Relaxed point defects in YSc5N6 (C2/m)

Each is one defect in a periodic cell, named by the atoms that it adds and removes. Nearby atoms may have rearranged, and its site needn't be the most stable one. Unless it was free, the lattice is the bulk crystal's, which may come from another functional.

One Y vacancy (N48Sc40Y7), relaxed in r2SCAN:
95
Lattice="3.7282 0 -10.5496 5.6002 9.7014 -0.0001 18.6726 19.4028 10.5493" pbc="T T T"
N 4.731 1.736 -9.153
N 7.504 6.541 -9.217
Sc 8.437 8.118 -7.992
Sc 5.602 3.225 -7.917
N 9.385 9.701 -6.655
N 6.594 4.87 -6.619
N 9.306 6.514 -6.616
N 12.113 11.381 -6.61
Y 1.864 0 -5.275
Y 4.664 4.851 -5.275
Sc 7.464 6.489 -5.275
Sc 10.267 8.082 -5.294
Sc 10.267 11.321 -5.294
Sc 13.065 12.94 -5.275
N 2.848 1.663 -3.955
N 8.449 8.038 -3.955
N 5.623 6.514 -3.934
N 11.158 9.701 -3.942
N 14.016 11.381 -3.94
N 11.228 12.89 -3.935
N 13.935 14.571 -3.931
N 16.829 16.214 -3.935
Sc 3.732 3.198 -2.633
Sc 6.523 4.866 -2.631
Sc 6.492 8.118 -2.558
Sc 9.344 9.701 -2.646
Sc 12.147 11.349 -2.632
Sc 14.927 12.926 -2.632
Sc 14.932 16.205 -2.633
Sc 17.747 17.756 -2.632
Sc 20.586 19.403 -2.553
Sc 23.324 24.239 -2.631
N 4.709 4.829 -1.36
N 7.608 9.701 -1.413
N 10.261 11.364 -1.36
N 13.025 12.907 -1.354
N 15.91 14.574 -1.36
N 18.625 16.197 -1.354
N 15.861 17.741 -1.36
N 21.398 21.139 -1.397
N 7.425 6.541 -1.333
N 18.75 19.403 -1.334
Y 2.8 4.851 0
Sc 5.6 6.57 0
Sc 8.312 8.137 -0.003
Y 11.2 9.701 0
Sc 8.312 11.266 -0.003
Sc 11.2 12.941 0
Y 14.001 14.552 0
Sc 16.801 16.163 0
Sc 19.689 17.839 0.003
Sc 19.689 20.967 0.003
Sc 22.401 22.534 0
N 9.251 9.701 1.333
N 20.576 22.563 1.332
N 6.603 7.966 1.396
N 12.14 11.364 1.359
N 9.376 12.907 1.353
N 12.091 14.53 1.359
N 14.976 16.197 1.353
N 17.74 17.741 1.359
N 20.393 19.403 1.413
N 23.292 24.275 1.359
Sc 4.678 4.866 2.63
Sc 7.415 9.701 2.552
Sc 10.254 11.349 2.631
Sc 13.069 12.899 2.632
Sc 13.074 16.178 2.632
Sc 15.854 17.756 2.631
Sc 18.657 19.403 2.646
Sc 21.509 20.987 2.557
Sc 21.478 24.239 2.63
Sc 24.269 25.906 2.632
N 11.172 12.89 3.935
N 14.067 14.533 3.93
N 16.773 16.214 3.935
N 13.985 17.723 3.939
N 16.843 19.403 3.942
N 22.378 22.59 3.933
N 19.552 21.066 3.955
N 25.153 27.441 3.954
Y 9.336 9.701 5.275
Y 12.136 14.552 5.275
Sc 14.937 16.164 5.275
Sc 17.734 17.783 5.293
Sc 17.734 21.022 5.293
Sc 20.537 22.615 5.275
N 15.888 17.723 6.61
N 18.695 22.59 6.616
N 21.407 24.234 6.619
N 18.617 19.403 6.655
Sc 22.399 25.88 7.917
Sc 19.564 20.987 7.992
N 20.497 22.563 9.217
N 23.27 27.368 9.153

O in place of one N atom (N35OSc30Y6, charge +1), loosely relaxed in r2SCAN:
72
Lattice="-8.4003 -4.8507 0.0001 -8.4003 4.8507 0.0001 3.7282 0 -10.5496" pbc="T T T"
Sc -4.678 -1.616 -10.547
Sc -1.875 3.232 -10.544
N -3.73 -3.18 -9.195
N -6.499 -1.66 -9.189
N -0.921 -1.658 -9.196
N -9.391 -0.005 -9.204
N -3.795 -0.008 -9.194
N 1.821 0.014 -9.19
N -6.505 1.651 -9.195
N -0.908 1.658 -9.209
N -3.714 3.184 -9.212
Sc -5.622 -3.24 -7.937
Sc -8.402 -1.643 -7.911
Sc -2.764 -1.644 -7.944
Sc -11.209 0.002 -7.917
Sc -5.623 0.037 -7.942
Sc 0.004 0.002 -7.912
Sc -8.406 1.638 -7.913
Sc -2.801 1.635 -7.915
Sc -5.609 3.218 -7.908
N -7.48 -3.18 -6.614
N -10.3 -1.659 -6.622
O -4.692 -1.661 -6.617
N -13.016 0.015 -6.624
N -7.404 -0.011 -6.618
N -1.826 -0.016 -6.634
N -4.703 1.647 -6.624
N -10.311 1.666 -6.62
N -7.496 3.184 -6.616
Sc -0.941 -1.617 -5.271
Y -9.336 -0.002 -5.282
Y -3.73 0.005 -5.276
Y 1.866 0 -5.278
Sc -6.539 1.61 -5.275
Sc -0.949 1.61 -5.284
Sc -3.735 3.23 -5.283
Sc -6.573 -1.616 -5.239
Sc -12.12 1.578 -5.241
N -8.367 -1.671 -3.951
N -2.793 -1.671 -3.95
N -5.569 -3.183 -3.948
N -11.263 0.006 -3.94
N -5.649 -0.015 -3.944
N -0.058 0.002 -3.936
N -2.785 1.65 -3.948
N -8.381 1.657 -3.932
N -5.571 3.186 -3.929
Sc -7.469 -3.218 -2.633
Sc -10.269 -1.644 -2.633
Sc -4.675 -1.644 -2.634
Sc -13.07 -0.007 -2.636
Sc -7.467 0.001 -2.633
Sc -1.865 -0.003 -2.643
Sc -10.265 1.64 -2.637
Sc -4.672 1.638 -2.631
Sc -7.472 3.212 -2.647
N -9.363 -3.193 -1.354
N -9.284 -0.004 -1.364
N -6.57 1.658 -1.353
N -12.155 -1.663 -1.349
N -6.562 -1.666 -1.341
N -14.878 0.001 -1.35
N -3.672 -0.007 -1.344
N -12.162 1.666 -1.329
N -9.368 3.189 -1.34
Sc -2.797 -1.617 -0.01
Y -11.199 -0.005 -0.003
Y -5.601 0.007 -0.014
Sc -14.002 1.605 -0.011
Sc -8.401 1.618 -0.006
Sc -2.803 1.612 -0.011
Y -8.395 4.846 -0.01

O in place of one N atom (N35OSc30Y6, charge +1), relaxed in HSE06:
72
Lattice="-8.4003 -4.8507 0.0001 -8.4003 4.8507 0.0001 3.7282 0 -10.5496" pbc="T T T"
Y -1.877 -0.003 -10.546
N -3.725 -3.201 -9.193
N -6.509 -1.668 -9.204
N -0.913 -1.666 -9.209
N -9.404 0.001 -9.192
N -3.798 -0.002 -9.21
N 1.822 -0.001 -9.186
N -6.513 1.663 -9.2
N -0.914 1.661 -9.211
N -3.723 3.201 -9.19
Sc -5.632 -3.181 -7.946
Sc -8.412 -1.639 -7.912
Sc -2.809 -1.645 -7.911
Sc -11.18 -0.005 -7.935
Sc -5.609 -0.002 -7.914
Sc -0.007 -0.006 -7.917
Sc -8.412 1.633 -7.916
Sc -2.809 1.638 -7.914
Sc -5.633 3.173 -7.946
N -7.487 -3.193 -6.619
N -10.313 -1.653 -6.62
N -4.697 -1.68 -6.616
O -13.021 -0.004 -6.613
N -7.418 -0.003 -6.622
N -1.818 -0.001 -6.62
N -10.316 1.648 -6.618
N -4.699 1.676 -6.616
N -7.485 3.192 -6.622
Sc -6.535 -1.616 -5.279
Sc -0.93 -1.612 -5.277
Y -9.336 -0.002 -5.274
Y -3.738 -0.002 -5.28
Y 1.856 -0.001 -5.271
Sc -6.538 1.611 -5.278
Sc -0.932 1.608 -5.28
Sc -3.715 -3.2 -5.232
Sc -3.715 3.201 -5.237
N -5.568 -3.199 -3.948
N -8.376 -1.665 -3.933
N -2.78 -1.675 -3.949
N -11.271 -0.003 -3.95
N -5.655 0.001 -3.926
N -0.046 -0.003 -3.947
N -8.378 1.661 -3.934
N -2.784 1.668 -3.944
N -5.566 3.193 -3.947
Sc -7.469 -3.213 -2.637
Sc -10.261 -1.641 -2.633
Sc -4.676 -1.634 -2.632
Sc -13.07 -0.002 -2.639
Sc -7.469 -0.004 -2.644
Sc -1.866 0.001 -2.636
Sc -10.26 1.637 -2.633
Sc -4.674 1.63 -2.638
Sc -7.47 3.21 -2.637
N -9.366 -3.195 -1.352
N -9.365 3.19 -1.351
N -12.161 -1.664 -1.337
N -6.56 -1.668 -1.345
N -14.883 -0.003 -1.348
N -9.287 -0.001 -1.345
N -3.679 -0.004 -1.35
N -12.162 1.662 -1.337
N -6.564 1.666 -1.338
Sc -8.397 -1.612 -0.005
Sc -2.809 -1.617 -0.013
Y -11.207 -0.005 -0.003
Sc -14.004 1.613 -0.007
Sc -8.4 1.605 -0.011
Sc -2.811 1.611 -0.009
Sc -5.602 3.23 -0.012
Y -8.403 4.848 -0.001

Zr in place of one Y atom (N72Sc60Y11Zr, charge +1), relaxed in r2SCAN:
144
Lattice="4.6721 -4.8507 10.5495 -10.2644 4.8507 5.2749 -7.4643 -9.7014 5.2749" pbc="T T T"
Zr 0 0 -0.001
N -1.837 0 1.29
Sc -3.731 -3.214 2.635
Sc -0.933 -1.633 2.634
Sc -3.742 -0.001 2.643
N -5.627 -6.516 3.932
N -2.743 -4.85 3.93
N -5.626 -3.188 3.931
N -2.82 -1.655 3.919
N -5.538 0.001 3.921
Sc -7.464 -6.468 5.273
Y -4.666 -4.851 5.273
Sc -7.464 -3.237 5.273
Sc -1.865 -3.236 5.276
Sc -4.666 -1.614 5.275
Y -7.465 0 5.274
Y -1.865 -0.001 5.274
Sc -4.666 1.613 5.275
N -6.545 -8.108 6.565
N -9.304 -6.514 6.616
N -3.718 -6.519 6.618
N -6.584 -4.866 6.62
N -0.986 -4.851 6.618
N -9.304 -3.185 6.616
N -3.703 -3.187 6.614
N 1.903 -3.19 6.627
N -6.505 -1.666 6.616
N -0.902 -1.663 6.617
N -9.382 0.015 6.619
N -3.789 0.004 6.62
N -6.516 1.669 6.616
N -9.344 3.257 6.564
Sc -5.6 -9.702 7.909
Sc -8.397 -8.068 7.908
Sc -2.797 -8.066 7.91
Sc -11.194 -6.489 7.909
Sc -5.594 -6.481 7.915
Sc -8.396 -4.853 7.911
Sc -2.796 -4.85 7.913
Sc -11.194 -3.213 7.91
Sc -5.596 -3.214 7.913
Sc 0.007 -3.216 7.912
Sc -8.396 -1.638 7.914
Sc -2.796 -1.637 7.911
Sc -11.197 0.002 7.911
Sc -5.596 -0.001 7.914
Sc -8.394 1.63 7.918
N -7.41 -9.701 9.203
N -10.288 -8.045 9.196
N -4.696 -8.042 9.197
N -13.101 -6.505 9.207
N -7.483 -6.517 9.196
N -1.889 -6.514 9.205
N -10.208 -4.853 9.204
N -4.614 -4.857 9.198
N 0.994 -4.85 9.205
N -13.102 -3.196 9.207
N -7.489 -3.187 9.206
N -1.891 -3.185 9.211
N -10.291 -1.664 9.21
N -4.69 -1.665 9.207
N -7.415 0.007 9.197
N -10.281 1.668 9.199
Sc -6.53 -11.313 10.546
Y -3.729 -9.701 10.548
Sc -6.53 -8.086 10.546
Sc -0.928 -8.088 10.549
Sc -14.933 -6.463 10.55
Sc -9.33 -6.465 10.547
Sc 1.874 -6.463 10.548
Y -6.528 -4.851 10.549
Y -0.928 -4.852 10.548
Y -12.129 -4.85 10.55
Sc -14.932 -3.238 10.55
Sc -9.33 -3.238 10.548
Sc 1.875 -3.239 10.549
Sc -12.129 -1.614 10.549
Sc -3.727 -6.464 10.55
Sc -3.727 -3.236 10.551
Sc -6.527 -1.615 10.553
Y -9.328 -0.001 10.55
Sc -6.527 1.612 10.552
N -2.777 -11.369 11.899
N -5.641 -9.709 11.901
N -8.367 -8.037 11.891
N -2.765 -8.037 11.889
N -11.166 -6.516 11.887
N -5.568 -6.515 11.892
N 0.044 -6.505 11.891
N -14.051 -4.852 11.893
N -8.443 -4.845 11.9
N -2.849 -4.849 11.894
N -11.168 -3.187 11.893
N -5.574 -3.184 11.902
N 0.044 -3.197 11.892
N -8.361 -1.66 11.901
N -2.769 -1.656 11.902
N -5.647 0 11.895
Sc -4.663 -11.332 13.181
Sc -7.461 -9.7 13.185
Sc -1.86 -9.703 13.187
Sc -10.261 -8.065 13.187
Sc -4.661 -8.064 13.184
Sc -13.064 -6.486 13.186
Sc -7.461 -6.488 13.185
Sc -1.863 -6.489 13.188
Sc -10.261 -4.852 13.185
Sc -4.661 -4.849 13.187
Sc -7.463 -3.221 13.183
Sc -1.863 -3.212 13.19
Sc -10.26 -1.636 13.189
Sc -4.66 -1.633 13.19
Sc -7.457 0 13.189
N -3.713 -12.959 14.534
N -6.541 -11.37 14.482
N -9.268 -9.705 14.478
N -3.675 -9.717 14.479
N -12.155 -8.038 14.481
N -6.552 -8.035 14.483
N -14.96 -6.511 14.471
N -9.355 -6.515 14.485
N -3.753 -6.516 14.482
N -12.071 -4.851 14.48
N -6.473 -4.836 14.478
N -9.338 -3.182 14.48
N -3.753 -3.187 14.482
N -6.512 -1.593 14.533
Sc -8.391 -11.315 15.824
Y -11.192 -9.7 15.824
Y -5.592 -9.702 15.824
Sc -8.391 -8.087 15.823
Sc -11.192 -6.465 15.822
Sc -5.593 -6.465 15.825
Y -8.392 -4.85 15.826
Sc -5.593 -3.233 15.825
N -7.519 -9.703 17.177
N -10.237 -8.046 17.179
N -7.431 -6.514 17.167
N -10.314 -4.852 17.169
N -7.43 -3.185 17.166
Sc -9.315 -9.7 18.455
Sc -12.124 -8.069 18.464
Sc -9.326 -6.487 18.463
N -11.22 -9.702 19.808

Zr in place of one Y atom (N36Sc30Y5Zr, charge +1), loosely relaxed in HSE06:
72
Lattice="-8.4003 -4.8507 0.0001 -8.4003 4.8507 0.0001 3.7282 0 -10.5496" pbc="T T T"
N -3.753 -3.263 -9.27
N 1.894 -0.003 -9.265
N -3.754 3.259 -9.269
N -6.508 -1.667 -9.214
N -0.912 -1.666 -9.212
N -9.397 -0.001 -9.215
N -3.792 0.003 -9.205
N -6.507 1.661 -9.212
N -0.914 1.659 -9.208
Sc -5.604 -3.212 -7.916
Sc -8.404 -1.638 -7.92
Sc -2.801 -1.628 -7.906
Sc -11.201 0.001 -7.913
Sc -5.606 -0.001 -7.919
Sc -0.012 -0.001 -7.907
Sc -8.402 1.639 -7.919
Sc -2.797 1.63 -7.912
Sc -5.607 3.213 -7.917
N -7.496 -3.2 -6.636
N -10.305 -1.663 -6.63
N -4.683 -1.671 -6.628
N -13.013 -0.004 -6.623
N -7.416 -0.002 -6.616
N -1.823 -0.004 -6.644
N -10.306 1.665 -6.632
N -4.685 1.666 -6.623
N -7.497 3.196 -6.632
Sc -3.737 -3.237 -5.289
Sc -6.533 -1.611 -5.275
Y -9.338 -0.002 -5.286
Y -3.736 -0.002 -5.27
Sc -6.536 1.609 -5.283
Sc -0.935 1.614 -5.265
Sc -9.332 3.235 -5.269
Sc -3.735 3.236 -5.291
Y -6.536 4.848 -5.28
N -5.576 -3.201 -3.926
N -8.383 -1.67 -3.936
N -2.763 -1.666 -3.926
N -11.251 0.002 -3.912
N -5.658 -0.001 -3.94
N -0.059 -0.001 -3.934
N -8.389 1.667 -3.931
N -2.767 1.66 -3.93
N -5.574 3.197 -3.923
Sc -10.27 1.626 -2.651
Sc -7.466 -3.215 -2.637
Sc -10.274 -1.632 -2.649
Sc -4.668 -1.642 -2.64
Sc -13.061 -0.003 -2.648
Sc -7.467 0 -2.637
Sc -1.871 0 -2.641
Sc -4.667 1.636 -2.638
Sc -7.464 3.208 -2.641
N -9.282 -0.005 -1.352
N -9.32 -3.257 -1.29
N -12.154 -1.662 -1.349
N -6.562 -1.664 -1.345
N -14.967 -0.002 -1.291
N -3.677 -0.004 -1.342
N -12.16 1.662 -1.347
N -6.562 1.662 -1.344
N -9.318 3.262 -1.29
Sc -13.999 -1.612 -0.002
Sc -8.396 -1.617 -0.001
Sc -2.796 -1.616 -0.004
Y -11.202 0 -0.002
Y -5.6 -0.001 -0.002
Zr -0.001 0.002 -0.005
Sc -14.001 1.612 -0.004
Sc -8.403 1.616 -0.006
Sc -2.799 1.608 -0.005

Zr in place of one Y atom (N36Sc30Y5Zr, atomic moments summing to 0.6 μB), loosely relaxed in HSE06:
72
Lattice="-8.4003 -4.8507 0.0001 -8.4003 4.8507 0.0001 3.7282 0 -10.5496" pbc="T T T"
N -3.749 -3.259 -9.266
N 1.894 -0.004 -9.266
N -3.751 3.255 -9.266
N -6.509 -1.668 -9.213
N -0.911 -1.665 -9.212
N -9.395 -0.001 -9.216
N -3.793 0.003 -9.206
N -6.508 1.661 -9.211
N -0.912 1.659 -9.208
Sc -5.603 -3.214 -7.917
Sc -8.405 -1.637 -7.919
Sc -2.802 -1.628 -7.907
Sc -11.204 0.001 -7.917
Sc -5.604 -0.001 -7.92
Sc -0.012 -0.001 -7.908
Sc -8.403 1.638 -7.92
Sc -2.798 1.629 -7.914
Sc -5.605 3.214 -7.917
N -7.496 -3.2 -6.635
N -10.304 -1.663 -6.629
N -4.685 -1.669 -6.629
N -13.014 -0.004 -6.622
N -7.416 -0.001 -6.617
N -1.821 -0.004 -6.643
N -10.305 1.663 -6.632
N -4.687 1.665 -6.623
N -7.497 3.196 -6.632
Sc -3.735 -3.236 -5.289
Sc -6.534 -1.611 -5.275
Y -9.34 -0.001 -5.287
Y -3.734 -0.003 -5.269
Sc -6.536 1.609 -5.283
Sc -0.936 1.615 -5.266
Sc -9.335 3.234 -5.269
Sc -3.733 3.235 -5.291
Y -6.536 4.848 -5.28
N -5.576 -3.201 -3.926
N -8.381 -1.669 -3.936
N -2.765 -1.665 -3.926
N -11.253 0.002 -3.913
N -5.658 -0.002 -3.939
N -0.057 -0.001 -3.934
N -8.387 1.666 -3.929
N -2.768 1.66 -3.931
N -5.574 3.197 -3.923
Sc -7.468 -3.217 -2.637
Sc -10.272 -1.631 -2.647
Sc -4.667 -1.642 -2.64
Sc -13.061 -0.003 -2.647
Sc -7.469 -0.001 -2.636
Sc -1.868 0 -2.638
Sc -10.268 1.626 -2.649
Sc -4.666 1.635 -2.639
Sc -7.466 3.21 -2.641
N -9.281 -0.005 -1.35
N -9.323 -3.253 -1.293
N -12.156 -1.663 -1.35
N -6.561 -1.664 -1.346
N -14.967 -0.002 -1.29
N -3.679 -0.004 -1.341
N -12.161 1.661 -1.347
N -6.561 1.663 -1.345
N -9.322 3.257 -1.294
Sc -14.001 -1.612 -0.001
Sc -8.396 -1.621 -0.002
Y -11.199 0 -0.002
Y -5.603 -0.001 -0.001
Zr -0.002 0.002 -0.005
Sc -14.002 1.613 -0.003
Sc -8.403 1.619 -0.006
Sc -2.798 1.608 -0.006
Sc -11.196 3.234 -0.004

Se in place of one N atom (N35Sc30SeY6, charge +1), loosely relaxed in r2SCAN:
72
Lattice="-8.4003 -4.8507 0.0001 -8.4003 4.8507 0.0001 3.7282 0 -10.5496" pbc="T T T"
Y -1.88 0.001 -10.526
Y -4.676 4.846 -10.529
N -3.69 -3.177 -9.242
N -0.908 -1.664 -9.215
N -6.528 -1.639 -9.236
N -9.35 0 -9.235
N -3.799 -0.002 -9.215
N 1.783 -0.001 -9.226
N -6.532 1.627 -9.232
N -0.911 1.659 -9.215
N -3.689 3.173 -9.236
Sc -11.02 0 -8.052
Sc -5.698 -3.082 -8.007
Sc -5.705 3.077 -8.011
Sc -8.407 -1.646 -7.912
Sc -2.808 -1.644 -7.918
Sc -5.601 0.001 -7.904
Sc -0.01 -0.003 -7.917
Sc -8.407 1.643 -7.909
Sc -2.808 1.645 -7.912
N -7.506 -3.183 -6.617
N -10.256 -1.682 -6.628
N -4.702 -1.64 -6.626
Se -13 -0.004 -6.645
N -7.421 -0.005 -6.629
N -1.819 -0.006 -6.616
N -4.708 1.638 -6.628
N -10.267 1.676 -6.626
N -7.497 3.182 -6.622
Sc -6.537 -1.612 -5.278
Sc -0.943 -1.623 -5.286
Y -9.346 -0.002 -5.282
Y -3.748 -0.001 -5.284
Sc -6.542 1.604 -5.276
Sc -0.948 1.618 -5.289
Y 1.708 -0.001 -5.157
Sc -3.682 -3.111 -5.116
Sc -3.678 3.109 -5.117
N -5.576 -3.187 -3.925
N -8.375 -1.666 -3.931
N -2.768 -1.646 -3.917
N -11.244 -0.003 -3.899
N -5.66 0.002 -3.92
N -0.101 -0.001 -3.895
N -2.776 1.639 -3.91
N -8.376 1.657 -3.933
N -5.575 3.175 -3.92
Sc -7.472 -0.005 -2.653
Sc -7.487 -3.197 -2.607
Sc -10.242 -1.64 -2.617
Sc -4.693 -1.622 -2.618
Sc -13.079 0 -2.634
Sc -1.867 0 -2.619
Sc -10.242 1.633 -2.615
Sc -4.693 1.619 -2.618
Sc -7.487 3.196 -2.612
N -14.885 -0.005 -1.356
N -9.275 -0.003 -1.355
N -3.695 -0.009 -1.354
N -9.361 -3.191 -1.34
N -12.162 -1.675 -1.348
N -6.555 -1.657 -1.349
N -12.165 1.673 -1.348
N -6.564 1.655 -1.344
N -9.359 3.185 -1.342
Sc -5.598 -3.221 -0.034
Sc -8.38 -1.607 -0.006
Sc -2.816 -1.608 -0.021
Y -11.204 -0.003 -0.031
Sc -8.388 1.604 -0.011
Sc -2.824 1.606 -0.021
Sc -5.593 3.213 -0.038

Se in place of one N atom (N35Sc30SeY6, charge +1), loosely relaxed in HSE06:
72
Lattice="-8.4003 -4.8507 0.0001 -8.4003 4.8507 0.0001 3.7282 0 -10.5496" pbc="T T T"
Y -1.879 -0.001 -10.529
Y -4.676 4.848 -10.531
N -3.69 -3.173 -9.243
N -0.91 -1.663 -9.215
N -6.527 -1.64 -9.236
N -9.348 -0.001 -9.242
N -3.798 -0.004 -9.217
N 1.786 -0.003 -9.232
N -6.529 1.63 -9.232
N -0.911 1.659 -9.217
N -3.691 3.172 -9.237
Sc -11.016 0.002 -8.06
Sc -5.699 -3.084 -8.008
Sc -5.705 3.077 -8.007
Sc -8.408 -1.642 -7.911
Sc -2.808 -1.642 -7.912
Sc -5.604 0 -7.903
Sc -0.007 -0.002 -7.92
Sc -8.408 1.64 -7.912
Sc -2.809 1.643 -7.914
N -7.507 -3.184 -6.618
N -10.259 -1.682 -6.627
N -4.704 -1.64 -6.624
Se -12.996 -0.004 -6.646
N -7.423 -0.004 -6.621
N -1.817 -0.004 -6.613
N -4.707 1.633 -6.625
N -10.265 1.673 -6.626
N -7.5 3.18 -6.624
Sc -6.54 -1.613 -5.276
Sc -0.943 -1.624 -5.289
Y -9.347 -0.002 -5.278
Y -3.745 -0.002 -5.282
Sc -6.544 1.609 -5.272
Sc -0.946 1.619 -5.29
Y 1.714 -0.004 -5.157
Sc -3.682 -3.111 -5.116
Sc -3.68 3.11 -5.115
N -5.573 -3.187 -3.924
N -8.379 -1.667 -3.929
N -2.767 -1.647 -3.921
N -11.248 -0.003 -3.905
N -5.659 -0.002 -3.925
N -0.101 -0.004 -3.899
N -2.772 1.643 -3.915
N -8.379 1.66 -3.93
N -5.574 3.174 -3.918
Sc -7.47 -0.003 -2.652
Sc -7.486 -3.2 -2.609
Sc -10.248 -1.632 -2.614
Sc -4.691 -1.617 -2.612
Sc -13.079 -0.001 -2.632
Sc -1.872 0.001 -2.617
Sc -10.248 1.63 -2.616
Sc -4.69 1.613 -2.618
Sc -7.485 3.198 -2.609
N -9.277 0 -1.355
N -9.36 -3.187 -1.343
N -12.164 -1.676 -1.344
N -6.558 -1.659 -1.349
N -14.885 -0.003 -1.35
N -3.695 -0.007 -1.346
N -12.164 1.669 -1.345
N -6.561 1.656 -1.343
N -9.358 3.181 -1.343
Sc -5.597 -3.218 -0.034
Sc -8.383 -1.603 -0.01
Sc -2.819 -1.61 -0.023
Y -11.2 -0.003 -0.031
Sc -8.386 1.6 -0.014
Sc -2.823 1.606 -0.021
Sc -5.595 3.213 -0.038

Se in place of one N atom (N35Sc30SeY6, atomic moments summing to 0.6 μB), loosely relaxed in HSE06:
72
Lattice="-8.4003 -4.8507 0.0001 -8.4003 4.8507 0.0001 3.7282 0 -10.5496" pbc="T T T"
Y -1.879 0 -10.529
Y -4.676 4.847 -10.533
N -3.689 -3.176 -9.241
N -0.909 -1.662 -9.213
N -6.528 -1.639 -9.236
N -9.347 -0.001 -9.239
N -3.797 -0.003 -9.213
N 1.787 -0.001 -9.23
N -6.531 1.63 -9.232
N -0.909 1.657 -9.215
N -3.69 3.173 -9.235
Sc -11.015 0.002 -8.06
Sc -5.699 -3.08 -8.009
Sc -5.705 3.077 -8.009
Sc -8.411 -1.642 -7.908
Sc -2.808 -1.643 -7.914
Sc -5.602 0 -7.901
Sc -0.008 -0.001 -7.921
Sc -8.408 1.641 -7.91
Sc -2.807 1.643 -7.914
N -7.503 -3.187 -6.618
N -10.26 -1.681 -6.627
N -4.705 -1.641 -6.623
Se -13.002 -0.003 -6.643
N -7.423 -0.005 -6.622
N -1.819 -0.004 -6.616
N -4.705 1.637 -6.626
N -10.267 1.673 -6.626
N -7.496 3.182 -6.625
Sc -6.541 -1.613 -5.276
Y -9.347 -0.002 -5.279
Y -3.747 -0.002 -5.286
Sc -6.544 1.608 -5.274
Sc -0.944 1.618 -5.292
Sc -9.342 3.226 -5.289
Y 1.706 -0.004 -5.154
Sc -3.685 -3.109 -5.116
Sc -3.681 3.108 -5.114
N -5.573 -3.188 -3.926
N -8.379 -1.666 -3.929
N -2.765 -1.646 -3.921
N -11.245 -0.003 -3.903
N -5.658 -0.001 -3.925
N -0.101 -0.002 -3.899
N -2.771 1.64 -3.913
N -8.378 1.658 -3.932
N -5.574 3.176 -3.921
Sc -7.471 -0.004 -2.653
Sc -7.486 -3.2 -2.608
Sc -10.249 -1.633 -2.615
Sc -4.692 -1.618 -2.613
Sc -13.078 0 -2.632
Sc -1.872 0 -2.618
Sc -10.247 1.63 -2.617
Sc -4.689 1.615 -2.618
Sc -7.486 3.197 -2.609
N -14.885 -0.004 -1.352
N -9.275 -0.001 -1.353
N -9.359 -3.188 -1.342
N -12.165 -1.673 -1.346
N -6.557 -1.659 -1.35
N -3.697 -0.008 -1.35
N -12.165 1.669 -1.346
N -6.561 1.655 -1.344
N -9.357 3.182 -1.342
Sc -5.598 -3.218 -0.035
Sc -8.382 -1.603 -0.008
Sc -2.819 -1.609 -0.021
Y -11.2 -0.003 -0.03
Sc -8.386 1.6 -0.014
Sc -2.824 1.606 -0.022
Sc -5.594 3.213 -0.036

Nb in place of one Sc atom (N36NbSc29Y6, charge +2), loosely relaxed in r2SCAN:
72
Lattice="-8.4003 -4.8507 0.0001 -8.4003 4.8507 0.0001 3.7282 0 -10.5496" pbc="T T T"
N -3.816 -3.191 -9.151
N -6.476 -1.714 -9.16
N -0.912 -1.661 -9.207
N -9.396 0 -9.206
N -3.798 0 -9.206
N -6.512 1.661 -9.212
N -0.907 1.66 -9.206
N -3.714 3.189 -9.208
N 1.86 0.08 -9.143
Nb -5.605 -3.19 -7.918
Sc -8.429 -1.63 -7.916
Sc -2.78 -1.627 -7.919
Sc -11.197 -0.007 -7.913
Sc -5.606 0.039 -7.915
Sc -0.017 -0.01 -7.92
Sc -8.408 1.638 -7.915
Sc -2.8 1.638 -7.915
Sc -5.608 3.206 -7.916
N -7.412 -3.189 -6.679
N -4.73 -1.71 -6.672
N -13.066 0.068 -6.681
N -10.297 -1.661 -6.623
N -7.416 -0.004 -6.626
N -1.819 -0.006 -6.63
N -10.308 1.662 -6.628
N -4.702 1.662 -6.621
N -7.496 3.191 -6.623
Sc -0.938 -1.614 -5.278
Y -9.34 0.002 -5.279
Y -3.738 -0.001 -5.273
Sc -12.122 1.608 -5.252
Sc -6.543 1.612 -5.284
Sc -0.962 1.609 -5.252
Sc -3.729 3.216 -5.258
Y -6.545 4.84 -5.265
Sc -6.55 -1.6 -5.248
N -8.373 -1.678 -3.957
N -2.781 1.657 -3.958
N -5.575 -3.193 -3.936
N -2.791 -1.667 -3.943
N -11.273 0.001 -3.942
N -5.652 -0.013 -3.931
N -0.063 0.005 -3.939
N -8.381 1.66 -3.927
N -5.568 3.191 -3.935
Sc -7.47 -3.215 -2.642
Sc -10.269 -1.642 -2.635
Sc -4.675 -1.645 -2.65
Sc -13.071 -0.009 -2.646
Sc -7.47 0.007 -2.638
Sc -1.867 -0.008 -2.64
Sc -10.265 1.632 -2.645
Sc -4.676 1.638 -2.639
Sc -7.47 3.203 -2.643
N -9.29 -0.015 -1.355
N -6.562 1.658 -1.354
N -9.37 -3.186 -1.343
N -12.147 -1.668 -1.34
N -6.564 -1.673 -1.332
N -14.875 0.008 -1.339
N -3.669 -0.007 -1.338
N -12.164 1.664 -1.319
N -9.376 3.19 -1.346
Sc -8.385 -1.601 -0.03
Y -11.203 -0.004 -0.003
Y -5.602 -0.003 -0.005
Sc -13.985 1.608 -0.032
Sc -8.401 1.611 -0.001
Sc -2.822 1.602 -0.036
Sc -11.208 3.212 -0.031
Sc -5.601 3.233 -0.001
Y -8.396 4.829 -0.032
